Relaxed structures from a DFT study of interstitial H in a stack of monoclinic ZrO2(010) between TiN(001) electrodes with 5.5 more O per nm²

They can include metastable forms and reference structures, such as a clean host or a free molecule. Learned potentials proposed many of the starting structures, and made any amorphous part.

A periodic cell (HN60O124Ti60Zr56), relaxed in r2SCAN:
301
Lattice="10.6607 0 0 3.6445 10.1684 0 0.5174 -0.2549 30.6042" pbc="T T T"
Ti 9.879 6.659 0.049
Ti 5.832 7.696 0.008
N 11.238 2.269 0.127
N 11.962 6.399 0.146
N 6.13 9.847 0.109
N 8.938 0.415 0.198
N 4.847 1.308 0.16
N 7.217 3.038 0.17
N 3.054 3.891 0.2
N 5.412 5.622 0.201
N 7.849 7.24 0.237
N 3.681 8.131 0.203
N 10.23 8.941 0.232
N 9.571 4.698 0.254
Ti 11.324 2.155 2.134
N 0.366 0.082 2.23
Ti 8.978 0.495 2.195
N 6.884 0.919 2.205
Ti 4.801 1.343 2.183
N 2.735 1.762 2.207
N 9.263 2.589 2.213
Ti 7.207 3.019 2.222
N 5.12 3.464 2.182
Ti 3.039 3.833 2.225
N 11.656 4.29 2.182
N 7.501 5.143 2.234
N 3.369 6.018 2.197
N 9.905 6.82 2.222
N 5.763 7.719 2.206
Ti 3.685 8.187 2.215
N 12.281 8.537 2.206
N 8.149 9.386 2.176
Ti 6.058 9.884 2.172
Ti 9.587 4.67 2.257
Ti 5.421 5.581 2.265
Ti 11.977 6.413 2.251
Ti 7.839 7.254 2.277
Ti 10.23 8.977 2.266
Ti 6.885 0.917 4.349
N 4.808 1.337 4.322
Ti 2.739 1.748 4.337
N 11.34 2.18 4.325
Ti 9.277 2.592 4.346
N 7.201 3.03 4.332
Ti 5.118 3.45 4.335
N 3.057 3.876 4.333
Ti 11.666 4.271 4.314
N 5.439 5.587 4.343
Ti 3.369 6.009 4.316
N 11.967 6.412 4.338
Ti 9.899 6.827 4.35
Ti 5.751 7.722 4.325
N 10.208 8.961 4.35
Ti 8.138 9.399 4.299
N 6.068 9.821 4.325
Ti 0.352 0.089 4.374
N 8.95 0.495 4.353
N 9.588 4.708 4.353
Ti 7.508 5.138 4.351
N 7.825 7.269 4.361
N 3.685 8.132 4.351
Ti 12.281 8.554 4.364
N 2.748 1.757 6.448
Ti 7.226 3.021 6.431
Ti 9.599 4.672 6.449
Ti 5.425 5.617 6.434
Ti 11.987 6.39 6.433
Ti 7.809 7.303 6.446
Ti 10.175 8.979 6.445
N 8.128 9.389 6.449
N 0.333 0.077 6.507
Ti 8.942 0.533 6.472
N 6.879 0.916 6.489
Ti 4.798 1.303 6.454
Ti 11.342 2.197 6.501
N 9.279 2.597 6.482
N 5.14 3.461 6.453
Ti 3.047 3.882 6.456
N 11.662 4.293 6.496
N 7.517 5.151 6.466
N 3.371 6.007 6.487
N 9.892 6.825 6.491
N 5.744 7.711 6.493
Ti 3.688 8.108 6.461
N 12.27 8.553 6.5
Ti 6.074 9.817 6.497
N 4.854 1.418 8.418
N 3.12 3.854 8.438
N 5.468 5.568 8.43
N 11.956 6.463 8.428
N 5.947 9.831 8.445
N 11.38 2.16 8.48
N 7.218 3.025 8.517
N 9.569 4.679 8.471
N 7.85 7.266 8.52
N 10.174 8.94 8.48
N 8.914 0.55 8.599
Ti 5.154 3.475 8.594
N 3.658 8.11 8.584
Ti 6.882 0.967 8.705
Ti 7.461 5.163 8.739
Ti 9.932 6.718 8.67
Ti 12.235 8.499 8.698
Ti 0.303 0.145 8.765
Ti 5.699 7.738 8.813
Ti 3.334 5.993 8.93
Ti 2.89 1.623 9.04
Ti 11.755 4.236 8.989
Ti 9.306 2.694 9.077
Ti 8.274 9.177 9.095
O 3.706 0.383 10.288
O 2.083 5.16 10.345
O 5.082 3.394 10.526
O 10.648 3.559 10.485
O 7.465 5.059 10.549
O 10.133 6.256 10.518
O 6.084 8.123 10.531
O 10.725 0.533 10.633
O 6.776 0.823 10.597
O 4.314 6.121 10.58
O 11.998 8.59 10.572
O 2.447 2.508 10.654
O 8.9 8.612 10.77
O 8.544 2.516 10.941
Zr 8.769 0.284 11.522
Zr 3.537 4.42 11.574
Zr 9.128 4.648 11.594
Zr 6.403 2.517 11.882
Zr 11.541 2.158 11.983
Zr 10.581 7.599 11.999
Zr 7.823 9.813 12.025
Zr 5.224 7.22 12.145
O 4.896 1.309 12.832
O 9.085 6.285 12.849
O 3.649 6.069 12.932
O 10.047 1.1 12.992
O 12.041 8.883 13.042
O 2.177 0.937 13.081
O 7.471 1.123 13.142
O 2.262 3.565 13.059
O 10.339 3.633 13.106
O 4.99 3.711 13.104
O 7.67 3.716 13.096
O 4.139 8.589 13.151
O 6.722 8.589 13.174
O 9.384 8.83 13.242
O 11.63 6.336 13.301
O 6.379 6.166 13.391
Zr 13.294 7.412 14.099
Zr 3.581 2.3 14.167
Zr 8.918 2.346 14.205
Zr 8.019 7.308 14.254
Zr 6.21 4.554 14.641
Zr 11.561 4.645 14.599
Zr 5.332 9.627 14.593
Zr 10.729 9.707 14.644
O 3.425 0.572 15.274
O 8.708 0.661 15.406
O 2.522 5.723 15.359
O 7.876 5.661 15.414
O 4.78 3.202 15.635
O 2.134 3.203 15.673
O 7.463 3.173 15.711
O 10.144 3.252 15.669
O 3.885 8.311 15.675
O 6.549 8.291 15.743
O 9.241 8.288 15.716
O 11.897 8.321 15.692
O 0.767 0.644 15.97
O 6.046 0.634 15.971
O 5.23 5.692 16.044
O 10.555 5.722 16.006
Zr 3.538 4.614 16.758
Zr 8.891 4.585 16.823
Zr 8.006 9.682 16.792
Zr 13.368 9.697 16.783
Zr 6.197 2.281 17.217
Zr 11.532 2.324 17.22
Zr 5.294 7.401 17.239
Zr 10.642 7.413 17.218
O 4.461 1.212 17.925
O 9.823 1.252 17.927
O 3.572 6.324 17.935
O 8.932 6.318 17.932
O 4.987 3.635 18.228
O 2.279 3.733 18.236
O 12.094 8.793 18.249
O 7.615 3.696 18.275
O 10.288 3.718 18.327
O 4.098 8.818 18.328
O 6.757 8.773 18.272
O 9.425 8.797 18.334
O 1.826 1.249 18.65
O 7.14 1.22 18.662
O 6.207 6.319 18.707
O 11.589 6.324 18.658
Zr 8.851 2.328 19.393
Zr 3.543 2.383 19.393
Zr 7.975 7.375 19.405
Zr 13.3 7.416 19.399
Zr 6.12 4.577 19.826
Zr 11.541 4.634 19.837
Zr 5.392 9.702 19.826
Zr 10.693 9.687 19.829
H 4.085 4.692 19.908
O 3.473 0.601 20.528
O 8.805 0.606 20.519
O 7.921 5.655 20.505
O 13.077 5.852 20.706
O 2.144 3.243 20.885
O 10.13 3.22 20.868
O 3.949 8.293 20.876
O 6.597 8.296 20.947
O 9.252 8.273 20.872
O 11.913 8.335 20.929
O 4.881 2.982 20.956
O 7.479 3.199 20.962
O 6.175 0.538 21.336
O 0.788 0.621 21.256
O 10.521 5.695 21.255
O 5.446 5.615 21.472
Zr 3.636 4.631 21.854
Zr 8.862 4.597 21.979
Zr 8.048 9.687 21.986
Zr 13.389 9.7 21.974
Zr 6.215 2.32 22.444
Zr 11.532 2.36 22.409
Zr 10.662 7.394 22.404
Zr 5.361 7.403 22.467
O 3.639 6.317 23.136
O 8.918 6.314 23.146
O 4.529 1.18 23.193
O 9.83 1.233 23.181
O 2.32 3.721 23.44
O 10.319 3.725 23.526
O 4.104 8.796 23.526
O 6.781 8.773 23.495
O 9.452 8.758 23.537
O 12.115 8.794 23.462
O 4.998 3.688 23.575
O 7.661 3.709 23.558
O 1.843 1.234 23.788
O 7.206 1.244 23.892
O 11.633 6.314 23.862
O 6.254 6.333 24.003
Zr 3.536 2.33 24.537
Zr 13.332 7.366 24.548
Zr 8.91 2.325 24.625
Zr 7.992 7.362 24.604
Zr 11.615 4.616 25.034
Zr 5.337 9.737 24.998
Zr 10.704 9.704 24.952
Zr 6.277 4.563 25.088
O 3.341 0.638 25.74
O 7.941 5.719 25.845
O 8.66 0.704 25.898
O 2.638 5.681 25.857
O 3.86 8.297 26.041
O 4.832 3.134 26.093
O 2.19 3.178 26.122
O 10.227 3.281 26.05
O 9.218 8.29 26.093
O 11.907 8.381 26.091
O 6.509 8.361 26.208
O 5.901 0.546 26.332
O 11.257 0.67 26.305
O 7.536 3.244 26.314
O 10.593 5.834 26.405
O 5.216 5.592 26.495
Zr 3.602 4.432 27.247
Zr 7.919 9.682 27.172
Zr 13.33 9.665 27.214
Zr 9.086 4.673 27.251
Zr 6.23 2.13 27.534
Zr 5.14 7.339 27.499
Zr 11.561 2.26 27.604
Zr 10.598 7.634 27.566
O 4.439 1.14 28.384
O 4.215 8.921 28.471
O 10.043 3.312 28.579
O 2.063 3.79 28.629
O 12.263 8.386 28.642
O 2.083 0.826 28.673
O 7.435 0.975 28.7
O 10.219 0.978 28.693
O 5.304 3.509 28.723
O 3.89 5.998 28.667
O 9.146 8.786 28.673
O 7.791 4.829 28.775
O 10.154 6.169 28.821
O 6.572 7.573 28.812
Ti 0.766 -0.108 29.938
Ti 3.378 1.235 30.035
Ti 9.801 2.398 30.237
Ti 7.386 0.766 30.484
Ti 12.3 4.008 30.496
Ti 7.969 4.888 30.525
Ti 3.888 5.893 30.549
Ti 12.681 8.305 30.525
Ti 5.53 3.343 30.567
Ti 8.812 9.003 30.552

A periodic cell (HN60O124Ti60Zr56), relaxed in r2SCAN:
301
Lattice="10.6607 0 0 3.6445 10.1684 0 0.5174 -0.2549 30.6042" pbc="T T T"
Ti 5.85 7.713 0.016
Ti 8.302 9.287 0.02
N 11.266 2.248 0.117
N 11.964 6.403 0.144
Ti 9.875 6.657 0.076
N 6.126 9.849 0.119
N 8.942 0.425 0.205
N 4.843 1.321 0.152
N 7.22 3.038 0.161
N 3.062 3.897 0.202
N 5.419 5.629 0.19
N 7.849 7.241 0.233
N 3.69 8.145 0.194
N 10.236 8.947 0.232
N 9.576 4.696 0.255
Ti 11.334 2.153 2.148
N 0.372 0.086 2.227
Ti 8.986 0.501 2.209
N 6.891 0.925 2.201
Ti 4.805 1.354 2.189
N 2.744 1.767 2.2
N 9.271 2.592 2.197
Ti 7.214 3.024 2.223
N 5.126 3.472 2.172
Ti 3.047 3.835 2.232
N 11.664 4.292 2.172
N 7.507 5.144 2.224
N 3.376 6.029 2.185
N 9.91 6.823 2.218
N 5.77 7.724 2.193
Ti 3.697 8.196 2.221
N 12.289 8.54 2.196
N 8.158 9.392 2.167
Ti 6.065 9.889 2.187
Ti 9.588 4.671 2.261
Ti 5.432 5.587 2.26
Ti 11.981 6.418 2.253
Ti 7.843 7.252 2.276
Ti 10.236 8.983 2.27
Ti 6.894 0.924 4.35
N 4.816 1.343 4.319
Ti 2.746 1.758 4.333
N 11.347 2.186 4.323
Ti 9.285 2.599 4.345
N 7.209 3.036 4.327
Ti 5.126 3.455 4.326
N 3.064 3.882 4.332
Ti 11.673 4.279 4.305
Ti 7.513 5.143 4.348
N 5.447 5.592 4.339
Ti 3.378 6.012 4.306
N 11.974 6.417 4.337
Ti 9.905 6.832 4.345
Ti 5.759 7.726 4.319
N 3.693 8.137 4.347
N 10.216 8.966 4.347
Ti 8.147 9.406 4.286
N 6.076 9.828 4.324
Ti 0.359 0.095 4.379
N 8.958 0.502 4.351
N 9.594 4.713 4.352
N 7.832 7.274 4.357
Ti 12.289 8.558 4.356
Ti 4.805 1.308 6.442
N 2.758 1.762 6.45
Ti 7.236 3.028 6.425
N 5.146 3.467 6.449
Ti 3.053 3.887 6.446
Ti 9.604 4.678 6.443
Ti 5.431 5.624 6.426
Ti 11.998 6.396 6.424
Ti 7.811 7.311 6.435
Ti 10.184 8.988 6.434
N 0.344 0.084 6.514
Ti 8.952 0.543 6.464
N 6.888 0.924 6.486
Ti 11.352 2.206 6.486
N 9.287 2.605 6.492
N 11.67 4.301 6.5
N 7.522 5.159 6.465
N 3.379 6.013 6.488
N 9.898 6.834 6.489
N 5.751 7.718 6.488
Ti 3.7 8.112 6.451
N 12.28 8.559 6.497
N 8.138 9.395 6.453
Ti 6.083 9.825 6.478
N 4.862 1.414 8.412
N 3.128 3.848 8.438
N 5.473 5.574 8.424
N 11.962 6.476 8.418
N 5.974 9.831 8.437
N 11.399 2.17 8.474
N 7.224 3.036 8.512
N 9.57 4.693 8.468
N 7.853 7.285 8.511
N 10.185 8.952 8.469
N 8.926 0.557 8.605
Ti 5.156 3.479 8.572
Ti 9.927 6.748 8.635
N 3.669 8.115 8.583
Ti 0.318 0.155 8.722
Ti 6.895 0.974 8.672
Ti 7.463 5.172 8.717
Ti 12.249 8.501 8.672
Ti 5.718 7.761 8.795
Ti 11.752 4.262 8.949
Ti 3.346 6.006 8.908
Ti 2.89 1.644 9.015
Ti 9.32 2.704 9.039
Ti 8.275 9.217 9.041
O 3.706 0.398 10.278
O 2.084 5.171 10.331
O 5.09 3.397 10.53
O 10.663 3.565 10.47
O 7.46 5.076 10.545
O 10.141 6.265 10.51
O 6.088 8.13 10.537
O 10.732 0.557 10.633
O 6.791 0.832 10.6
O 4.325 6.107 10.584
O 12.004 8.596 10.57
O 2.472 2.513 10.681
O 8.924 8.626 10.756
O 8.547 2.537 10.947
Zr 8.776 0.295 11.478
Zr 3.524 4.41 11.534
Zr 9.133 4.662 11.543
Zr 6.414 2.52 11.845
Zr 11.531 2.164 11.941
Zr 10.577 7.62 11.959
Zr 7.833 9.799 11.982
Zr 5.226 7.211 12.121
O 4.888 1.303 12.818
O 9.084 6.29 12.836
O 3.641 6.072 12.93
O 10.044 1.107 12.986
O 12.042 8.891 13.042
O 2.166 0.957 13.109
O 7.465 1.132 13.149
O 2.263 3.58 13.074
O 10.337 3.646 13.094
O 4.983 3.704 13.126
O 7.661 3.727 13.101
O 4.149 8.593 13.14
O 6.731 8.597 13.175
O 9.387 8.83 13.248
O 11.626 6.34 13.306
O 6.378 6.174 13.402
Zr 3.589 2.295 14.129
Zr 13.296 7.414 14.067
Zr 8.92 2.356 14.157
Zr 8.032 7.306 14.221
Zr 6.217 4.545 14.616
Zr 11.57 4.646 14.56
Zr 5.348 9.623 14.559
Zr 10.733 9.721 14.619
O 3.44 0.577 15.283
O 8.714 0.676 15.386
O 2.525 5.736 15.372
O 7.884 5.666 15.414
O 2.137 3.214 15.689
O 4.776 3.205 15.675
O 7.456 3.179 15.731
O 10.145 3.251 15.662
O 3.9 8.307 15.671
O 6.561 8.294 15.747
O 9.245 8.289 15.724
O 11.9 8.332 15.686
O 0.773 0.645 15.961
O 6.071 0.641 16.013
O 10.567 5.715 16.016
O 5.235 5.689 16.053
Zr 3.534 4.62 16.73
Zr 13.368 9.717 16.713
Zr 8.893 4.587 16.788
Zr 8.013 9.681 16.762
Zr 6.17 2.319 17.223
Zr 11.533 2.319 17.18
Zr 5.318 7.394 17.22
Zr 10.645 7.403 17.2
O 4.446 1.24 17.917
O 9.81 1.253 17.906
O 8.956 6.31 17.939
O 3.604 6.322 17.972
O 12.084 8.837 18.219
O 2.293 3.723 18.265
O 7.631 3.69 18.283
O 10.299 3.708 18.32
O 4.089 8.828 18.312
O 6.76 8.784 18.273
O 9.425 8.794 18.345
O 4.952 3.718 18.352
O 1.796 1.245 18.663
O 7.104 1.236 18.689
O 6.275 6.31 18.693
O 11.61 6.353 18.701
Zr 13.306 7.567 19.328
Zr 3.525 2.307 19.384
Zr 8.858 2.287 19.381
Zr 8.002 7.391 19.389
H 3.369 5.345 19.587
Zr 6.272 4.579 19.838
Zr 11.517 4.575 19.784
Zr 5.39 9.689 19.83
Zr 10.685 9.68 19.831
O 2.818 5.611 20.349
O 3.473 0.583 20.527
O 8.805 0.561 20.508
O 8.013 5.647 20.515
O 3.947 8.295 20.846
O 4.812 3.174 20.88
O 10.125 3.197 20.851
O 6.605 8.278 20.94
O 9.277 8.274 20.884
O 11.951 8.262 20.908
O 7.482 3.191 20.975
O 2.138 3.259 20.952
O 0.793 0.601 21.274
O 6.148 0.567 21.308
O 5.339 5.628 21.325
O 10.721 5.645 21.317
Zr 8.922 4.571 22.031
Zr 8.039 9.657 22.014
Zr 13.39 9.684 22.006
Zr 3.64 4.509 22.102
Zr 6.212 2.298 22.447
Zr 11.525 2.33 22.441
Zr 5.348 7.371 22.443
Zr 10.669 7.391 22.436
O 4.483 1.212 23.139
O 3.563 6.3 23.071
O 8.935 6.315 23.123
O 9.797 1.225 23.173
O 12.088 8.782 23.448
O 2.322 3.688 23.518
O 7.665 3.696 23.541
O 10.324 3.711 23.532
O 4.087 8.746 23.517
O 6.76 8.752 23.475
O 9.423 8.77 23.541
O 4.984 3.69 23.552
O 1.815 1.209 23.816
O 7.151 1.251 23.897
O 6.243 6.286 23.936
O 11.611 6.307 23.899
Zr 3.521 2.256 24.628
Zr 7.967 7.357 24.622
Zr 13.297 7.358 24.6
Zr 8.894 2.318 24.668
Zr 5.303 9.699 25.032
Zr 10.669 9.698 24.997
Zr 6.292 4.551 25.133
Zr 11.609 4.612 25.106
O 3.337 0.57 25.745
O 7.942 5.691 25.814
O 8.647 0.676 25.872
O 2.645 5.665 25.851
O 3.845 8.283 26.049
O 4.845 3.109 26.077
O 10.223 3.263 26.056
O 9.196 8.258 26.099
O 11.892 8.362 26.078
O 2.202 3.151 26.153
O 6.492 8.303 26.169
O 11.253 0.66 26.312
O 7.532 3.215 26.312
O 5.877 0.509 26.354
O 10.592 5.819 26.424
O 5.22 5.583 26.485
Zr 3.635 4.392 27.315
Zr 9.098 4.661 27.302
Zr 7.885 9.603 27.257
Zr 13.319 9.663 27.262
Zr 5.122 7.325 27.545
Zr 6.211 2.088 27.579
Zr 10.597 7.638 27.617
Zr 11.574 2.24 27.66
O 4.431 1.117 28.376
O 4.211 8.921 28.462
O 10.037 3.306 28.588
O 2.069 3.782 28.636
O 12.269 8.376 28.639
O 2.092 0.794 28.667
O 7.452 0.947 28.69
O 10.212 0.971 28.698
O 5.268 3.504 28.697
O 3.902 5.986 28.669
O 9.168 8.785 28.675
O 7.767 4.832 28.767
O 10.137 6.153 28.82
O 6.598 7.656 28.779
Ti 0.762 -0.119 29.98
Ti 3.354 1.234 30.065
Ti 9.806 2.394 30.279
Ti 7.404 0.764 30.496
Ti 12.304 4.018 30.549
Ti 7.962 4.886 30.533
Ti 5.523 3.331 30.599
Ti 3.898 5.898 30.594
Ti 12.686 8.3 30.577

A periodic cell (HN60O124Ti60Zr56), relaxed in r2SCAN:
301
Lattice="10.6607 0 0 3.6445 10.1684 0 0.5174 -0.2549 30.6042" pbc="T T T"
Ti 5.85 7.716 0.013
Ti 8.3 9.29 0.023
N 11.267 2.248 0.114
N 11.964 6.405 0.142
Ti 9.875 6.657 0.074
N 6.126 9.852 0.117
N 8.942 0.427 0.203
N 4.842 1.323 0.152
N 7.22 3.039 0.159
N 3.062 3.897 0.2
N 5.418 5.631 0.189
N 7.849 7.243 0.23
N 3.689 8.148 0.192
N 10.235 8.949 0.231
N 9.576 4.698 0.252
Ti 11.334 2.154 2.146
N 0.371 0.088 2.225
Ti 8.986 0.503 2.208
N 6.891 0.926 2.2
Ti 4.805 1.356 2.187
N 2.744 1.768 2.199
N 9.271 2.594 2.195
Ti 7.214 3.025 2.221
N 5.126 3.474 2.171
Ti 3.047 3.836 2.23
N 11.664 4.293 2.17
N 7.506 5.146 2.222
N 3.376 6.03 2.183
N 9.909 6.824 2.215
N 5.77 7.726 2.191
Ti 3.698 8.198 2.219
N 12.289 8.542 2.195
N 8.158 9.393 2.166
Ti 6.064 9.89 2.186
Ti 9.588 4.673 2.26
Ti 5.431 5.589 2.259
Ti 11.98 6.419 2.251
Ti 7.842 7.252 2.274
Ti 10.237 8.985 2.268
N 8.958 0.503 4.35
Ti 6.894 0.925 4.349
N 4.816 1.345 4.319
Ti 2.746 1.759 4.332
N 11.347 2.187 4.321
Ti 9.285 2.601 4.343
N 7.209 3.038 4.326
Ti 5.126 3.457 4.325
N 3.064 3.884 4.331
Ti 11.674 4.281 4.303
Ti 7.513 5.144 4.346
N 5.447 5.594 4.338
Ti 3.378 6.013 4.304
N 11.975 6.418 4.335
Ti 9.905 6.833 4.344
Ti 5.76 7.727 4.318
N 3.693 8.138 4.346
N 10.217 8.967 4.346
Ti 8.148 9.407 4.284
N 6.076 9.829 4.323
Ti 0.359 0.096 4.378
N 9.594 4.714 4.35
N 7.832 7.275 4.356
Ti 12.289 8.559 4.354
Ti 4.805 1.309 6.442
N 2.758 1.764 6.448
Ti 7.236 3.029 6.425
N 5.147 3.468 6.449
Ti 3.054 3.888 6.445
Ti 9.605 4.68 6.441
Ti 5.432 5.626 6.425
Ti 11.999 6.396 6.423
Ti 7.812 7.312 6.435
Ti 10.184 8.988 6.434
N 0.344 0.085 6.513
Ti 8.953 0.544 6.462
N 6.888 0.926 6.486
Ti 11.352 2.208 6.486
N 9.287 2.606 6.491
N 11.671 4.302 6.498
N 7.522 5.161 6.464
N 3.379 6.015 6.486
N 9.899 6.834 6.488
N 5.752 7.719 6.487
Ti 3.7 8.113 6.45
N 12.28 8.56 6.496
N 8.139 9.396 6.451
Ti 6.083 9.826 6.478
N 4.862 1.417 8.411
N 3.129 3.85 8.437
N 5.473 5.575 8.424
N 11.963 6.476 8.417
N 5.973 9.833 8.436
N 11.399 2.171 8.473
N 7.224 3.037 8.512
N 9.572 4.693 8.467
N 7.855 7.286 8.51
N 10.185 8.953 8.469
N 8.926 0.558 8.604
Ti 5.156 3.482 8.572
Ti 9.929 6.745 8.636
N 3.67 8.116 8.582
Ti 0.318 0.156 8.722
Ti 6.896 0.977 8.673
Ti 7.464 5.172 8.718
Ti 12.249 8.502 8.672
Ti 5.718 7.762 8.794
Ti 3.347 6.006 8.91
Ti 2.893 1.642 9.017
Ti 9.322 2.705 9.04
Ti 11.754 4.261 8.951
Ti 8.278 9.214 9.044
O 3.708 0.397 10.278
O 2.085 5.17 10.331
O 5.091 3.398 10.53
O 10.664 3.566 10.47
O 7.464 5.077 10.545
O 10.143 6.265 10.511
O 6.089 8.129 10.535
O 10.733 0.558 10.633
O 6.792 0.833 10.599
O 4.325 6.108 10.586
O 12.005 8.597 10.569
O 2.473 2.514 10.68
O 8.926 8.625 10.757
O 8.549 2.537 10.947
Zr 8.779 0.296 11.48
Zr 3.526 4.411 11.537
Zr 9.135 4.662 11.547
Zr 6.416 2.52 11.847
Zr 11.533 2.164 11.944
Zr 10.582 7.619 11.961
Zr 7.838 9.8 11.985
Zr 5.23 7.211 12.122
O 4.892 1.304 12.822
O 9.091 6.288 12.84
O 3.647 6.07 12.935
O 10.047 1.106 12.988
O 12.047 8.89 13.043
O 2.168 0.959 13.109
O 7.469 1.131 13.149
O 2.267 3.581 13.076
O 10.341 3.646 13.096
O 4.986 3.704 13.125
O 7.664 3.728 13.102
O 4.152 8.593 13.14
O 6.735 8.599 13.175
O 9.392 8.829 13.247
O 11.633 6.339 13.306
O 6.384 6.174 13.4
Zr 3.592 2.298 14.133
Zr 13.301 7.412 14.07
Zr 8.923 2.358 14.159
Zr 8.035 7.305 14.222
Zr 6.216 4.548 14.619
Zr 11.575 4.648 14.565
Zr 5.348 9.628 14.558
Zr 10.738 9.721 14.618
O 3.439 0.579 15.285
O 8.714 0.68 15.391
O 2.522 5.739 15.385
O 7.876 5.675 15.426
O 2.139 3.217 15.696
O 4.777 3.206 15.674
O 7.458 3.183 15.729
O 10.146 3.254 15.665
O 3.901 8.31 15.669
O 6.564 8.298 15.742
O 9.249 8.287 15.726
O 11.904 8.336 15.689
O 6.069 0.642 16.003
O 0.772 0.65 15.959
O 5.228 5.693 16.045
O 10.558 5.721 16.006
Zr 3.537 4.621 16.748
Zr 13.372 9.718 16.716
Zr 8.895 4.589 16.791
Zr 8.018 9.682 16.759
Zr 6.178 2.314 17.22
Zr 11.532 2.325 17.184
Zr 5.33 7.397 17.211
Zr 10.652 7.402 17.2
O 4.454 1.233 17.918
O 9.817 1.25 17.915
O 3.626 6.31 17.987
O 8.978 6.301 17.96
O 12.102 8.82 18.227
O 2.291 3.733 18.276
O 4.96 3.704 18.336
O 7.632 3.689 18.283
O 10.298 3.709 18.324
O 4.108 8.826 18.301
O 6.772 8.785 18.273
O 9.438 8.789 18.346
O 1.804 1.246 18.653
O 7.115 1.226 18.681
O 6.291 6.308 18.668
O 11.644 6.327 18.67
Zr 13.339 7.518 19.291
Zr 3.524 2.318 19.369
Zr 8.856 2.291 19.379
Zr 8.001 7.392 19.387
Zr 6.251 4.588 19.825
Zr 11.513 4.586 19.797
Zr 5.385 9.692 19.826
Zr 10.694 9.674 19.832
O 3.46 0.598 20.529
O 8.795 0.569 20.517
O 7.964 5.664 20.538
O 2.592 5.797 20.668
O 3.936 8.298 20.842
O 4.821 3.167 20.872
O 10.128 3.206 20.854
O 2.156 3.284 20.936
O 6.592 8.286 20.937
O 9.258 8.284 20.889
O 11.94 8.257 20.925
O 7.477 3.199 20.97
O 0.783 0.61 21.263
O 6.145 0.564 21.306
O 5.292 5.642 21.291
O 10.632 5.677 21.286
H 12.932 6.346 21.401
Zr 8.907 4.581 22.024
Zr 8.021 9.671 22.008
Zr 13.38 9.684 22
Zr 3.669 4.474 22.094
Zr 6.224 2.29 22.445
Zr 11.524 2.332 22.436
Zr 5.341 7.372 22.443
Zr 10.619 7.415 22.448
O 4.481 1.221 23.136
O 3.583 6.289 23.102
O 9.802 1.226 23.175
O 8.925 6.315 23.15
O 2.327 3.683 23.509
O 7.668 3.692 23.547
O 10.327 3.714 23.525
O 4.078 8.747 23.511
O 6.747 8.757 23.474
O 12.074 8.788 23.455
O 4.997 3.684 23.552
O 9.402 8.783 23.551
O 1.814 1.208 23.809
O 7.157 1.247 23.893
O 6.248 6.28 23.921
O 11.624 6.298 23.853
Zr 3.519 2.254 24.632
Zr 7.95 7.367 24.631
Zr 13.292 7.361 24.596
Zr 8.898 2.319 24.667
Zr 5.293 9.703 25.029
Zr 10.664 9.704 25.005
Zr 6.291 4.553 25.134
Zr 11.605 4.618 25.095
O 3.327 0.572 25.747
O 7.923 5.703 25.828
O 8.637 0.682 25.879
O 2.626 5.674 25.854
O 3.837 8.29 26.047
O 4.84 3.114 26.078
O 2.196 3.157 26.146
O 10.221 3.27 26.052
O 9.188 8.267 26.104
O 11.883 8.365 26.079
O 6.482 8.308 26.166
O 11.243 0.668 26.307
O 7.53 3.219 26.312
O 5.865 0.519 26.353
O 10.578 5.83 26.403
O 5.203 5.593 26.471
Zr 3.629 4.398 27.311
Zr 9.096 4.667 27.298
Zr 7.875 9.609 27.264
Zr 13.312 9.667 27.263
Zr 5.115 7.329 27.544
Zr 6.21 2.092 27.579
Zr 10.591 7.642 27.617
Zr 11.571 2.243 27.657
O 4.429 1.124 28.377
O 4.207 8.924 28.459
O 10.034 3.308 28.584
O 2.068 3.782 28.633
O 12.266 8.379 28.638
O 2.091 0.793 28.663
O 7.45 0.948 28.689
O 10.212 0.974 28.697
O 5.268 3.51 28.695
O 3.902 5.988 28.667
O 9.165 8.789 28.675
O 7.768 4.837 28.766
O 10.143 6.15 28.813
O 6.596 7.663 28.774
Ti 0.761 -0.116 29.979
Ti 3.35 1.237 30.064
Ti 9.806 2.397 30.276
Ti 7.403 0.765 30.494
Ti 12.304 4.018 30.549
Ti 7.961 4.889 30.533
Ti 5.522 3.333 30.596
Ti 3.898 5.9 30.594
Ti 12.685 8.302 30.576
